Relaxed crystal structures

K3PO4 (Pmmn), relaxed in r2SCAN:
{"group": "Pmmn", "origin": 2, "cell": {"a": 5.688, "b": 8, "c": 5.831}, "sites": [["K", "2a", 0.25, 0.25, 0.1915], ["K", "4e", 0.25, 0.0056, 0.7128], ["P", "2b", 0.25, 0.75, 0.298], ["O", "4e", 0.25, 0.59, 0.1489], ["O", "4f", 0.5299, 0.25, 0.5442]]}

K12VO3(O2)(PO4)3 (P1), no spin, relaxed in r2SCAN:
{"group": "P1", "cell": {"a": 11.176, "b": 8.303, "c": 6.006, "alpha": 89.28, "beta": 89.41, "gamma": 89.82}, "sites": [["K", "1a", 0.4354, 0.25, 0.635], ["K", "1a", 0.0594, 0.7425, 0.1148], ["K", "1a", 0.5667, 0.7595, 0.3558], ["K", "1a", 0.9261, 0.2592, 0.8482], ["K", "1a", 0.3569, 0.0119, 0.1808], ["K", "1a", 0.361, 0.5026, 0.1925], ["K", "1a", 0.1452, 0.9741, 0.6531], ["K", "1a", 0.1473, 0.5226, 0.6925], ["K", "1a", 0.6384, 0.5147, 0.7934], ["K", "1a", 0.6432, 0.9955, 0.7947], ["K", "1a", 0.8498, 0.0096, 0.2927], ["K", "1a", 0.845, 0.5017, 0.2911], ["V", "1a", 0.1142, 0.2658, 0.2774], ["P", "1a", 0.3871, 0.7563, 0.777], ["P", "1a", 0.8796, 0.7527, 0.7037], ["P", "1a", 0.6125, 0.2542, 0.2061], ["O", "1a", 0.234, 0.2715, 0.445], ["O", "1a", 0.2673, 0.756, 0.9093], ["O", "1a", 0.7621, 0.7568, 0.5678], ["O", "1a", 0.7291, 0.2547, 0.0636], ["O", "1a", 0.9846, 0.2629, 0.431], ["O", "1a", 0.4915, 0.7574, 0.9468], ["O", "1a", 0.9867, 0.7461, 0.5369], ["O", "1a", 0.5042, 0.2558, 0.0454], ["O", "1a", 0.1454, 0.143, 0.0194], ["O", "1a", 0.1097, 0.0354, 0.2063], ["O", "1a", 0.1115, 0.442, 0.1283], ["O", "1a", 0.3949, 0.9092, 0.6265], ["O", "1a", 0.3963, 0.6025, 0.6337], ["O", "1a", 0.8809, 0.6003, 0.8554], ["O", "1a", 0.8883, 0.9075, 0.8451], ["O", "1a", 0.608, 0.0997, 0.3535], ["O", "1a", 0.6072, 0.4069, 0.3522]]}

K12VO4(PO4)3 (Pm), no spin, relaxed in r2SCAN:
{"group": "Pm", "cell": {"a": 6.005, "b": 8.12, "c": 11.228, "beta": 90.41}, "sites": [["K", "1a", 0, 0, 0], ["K", "1a", 0.2209, 0, 0.5095], ["K", "1b", 0.4874, 0.5, 0.3712], ["K", "1b", 0.7245, 0.5, 0.8678], ["K", "2c", 0.0516, 0.2643, 0.2906], ["K", "2c", 0.1622, 0.2587, 0.7932], ["K", "2c", 0.5578, 0.2441, 0.0778], ["K", "2c", 0.6594, 0.2449, 0.5858], ["V", "1a", 0.6371, 0, 0.3235], ["P", "1a", 0.5747, 0, 0.8228], ["P", "1b", 0.0721, 0.5, 0.5537], ["P", "1b", 0.1454, 0.5, 0.0494], ["O", "1a", 0.4125, 0, 0.9302], ["O", "1a", 0.4335, 0, 0.7065], ["O", "1a", 0.7966, 0, 0.1976], ["O", "1a", 0.8095, 0, 0.4462], ["O", "1b", 0.2811, 0.5, 0.1674], ["O", "1b", 0.3128, 0.5, 0.944], ["O", "1b", 0.9066, 0.5, 0.4463], ["O", "1b", 0.9339, 0.5, 0.6702], ["O", "2c", 0.219, 0.3434, 0.5495], ["O", "2c", 0.4755, 0.173, 0.3252], ["O", "2c", 0.7215, 0.1568, 0.8276], ["O", "2c", 0.9984, 0.3434, 0.0425]]}

K2VO2(PO4) (P21/m), relaxed in r2SCAN:
{"group": "P2_1/m", "cell": {"a": 5.258, "b": 5.309, "c": 10.657, "beta": 90.23}, "sites": [["K", "2e", 0.9364, 0.25, 0.4056], ["K", "2e", 0.9539, 0.75, 0.1134], ["V", "2e", 0.473, 0.25, 0.1629], ["P", "2e", 0.4854, 0.75, 0.3396], ["O", "2e", 0.1638, 0.25, 0.1443], ["O", "2e", 0.6172, 0.25, 0.0282], ["O", "2e", 0.2007, 0.75, 0.3459], ["O", "2e", 0.6414, 0.75, 0.4565], ["O", "4f", 0.5796, 0.5193, 0.2539]]}

K2VO2(PO4) (P21212), relaxed in r2SCAN:
{"group": "P2_12_12", "cell": {"a": 7.596, "b": 7.709, "c": 10.662}, "sites": [["K", "2a", 0, 0, 0.5893], ["K", "2a", 0, 0, -0.0706], ["K", "2b", 0, 0.5, 0.0104], ["K", "2b", 0, 0.5, 0.5387], ["V", "4c", 0.1592, 0.2222, 0.2848], ["P", "4c", 0.7609, 0.1692, 0.2071], ["O", "4c", 0.921, 0.2042, 0.2998], ["O", "4c", 0.7642, 0.9618, 0.194], ["O", "4c", 0.231, 0.2233, 0.4299], ["O", "4c", 0.2141, 0.4028, 0.2174], ["O", "4c", 0.5933, 0.2239, 0.2691], ["O", "4c", 0.7962, 0.2365, 0.0773]]}

K4P2O7 (C2/c), relaxed in r2SCAN:
{"group": "C2/c", "cell": {"a": 5.976, "b": 10.19, "c": 14.489, "beta": 89.14}, "sites": [["K", "4a", 0, 0, 0], ["K", "4e", 0, 1.0299, 0.25], ["K", "8f", -0.0027, 0.6845, 0.0913], ["P", "8f", -0.002, 0.3499, 0.1442], ["O", "4e", 0, 0.2931, 0.25], ["O", "8f", 0.0323, 0.225, 0.0879], ["O", "8f", 0.1896, 0.447, 0.1335], ["O", "8f", 0.7702, 0.4117, 0.1289]]}

K2VO2(PO4) (Pc), relaxed in r2SCAN:
{"group": "Pc", "cell": {"a": 6.412, "b": 6.912, "c": 8.052, "beta": 120.53}, "sites": [["K", "2a", 0.9151, 0.7741, 0.0524], ["K", "2a", 0.6926, 0.6545, 0.3396], ["V", "2a", 0.3907, 0.9078, 0.5841], ["P", "2a", 0.1952, 0.74, 0.7764], ["O", "2a", 0.0219, 0.5772, 0.7382], ["O", "2a", 0.0959, 0.8898, 0.6085], ["O", "2a", 0.2599, 0.8426, 0.9691], ["O", "2a", 0.6722, 0.9794, 0.7146], ["O", "2a", 0.3589, 0.7872, 0.4006], ["O", "2a", 0.4364, 0.6914, 0.7801]]}

K2VO2(PO4) (Cc), relaxed in r2SCAN:
{"group": "Cc", "cell": {"a": 6.942, "b": 13.701, "c": 7.323, "beta": 107.77}, "sites": [["K", "4a", 0, 0.0997, 0], ["K", "4a", 0.1184, 0.3779, 0.8779], ["V", "4a", 0.1211, 0.1868, 0.5686], ["P", "4a", 0.4933, 0.133, 0.774], ["O", "4a", 0.0228, 0.1121, 0.3917], ["O", "4a", 0.1141, 0.3149, 0.4619], ["O", "4a", 0.1177, 0.449, 0.2351], ["O", "4a", 0.2786, 0.1022, 0.7831], ["O", "4a", 0.4225, 0.2083, 0.6079], ["O", "4a", 0.4484, 0.2907, 0.1739]]}

K2VO2(PO4) (Cc), relaxed in PBEsol:
{"group": "Cc", "cell": {"a": 6.997, "b": 13.737, "c": 7.32, "beta": 108.11}, "sites": [["K", "4a", 0, 0.1032, 0], ["K", "4a", 0.1276, 0.3778, 0.8855], ["V", "4a", 0.125, 0.1867, 0.5709], ["P", "4a", 0.4956, 0.133, 0.7765], ["O", "4a", 0.024, 0.1122, 0.3935], ["O", "4a", 0.119, 0.3136, 0.464], ["O", "4a", 0.1199, 0.45, 0.2407], ["O", "4a", 0.2815, 0.1034, 0.787], ["O", "4a", 0.4243, 0.2071, 0.6066], ["O", "4a", 0.4547, 0.2903, 0.1773]]}
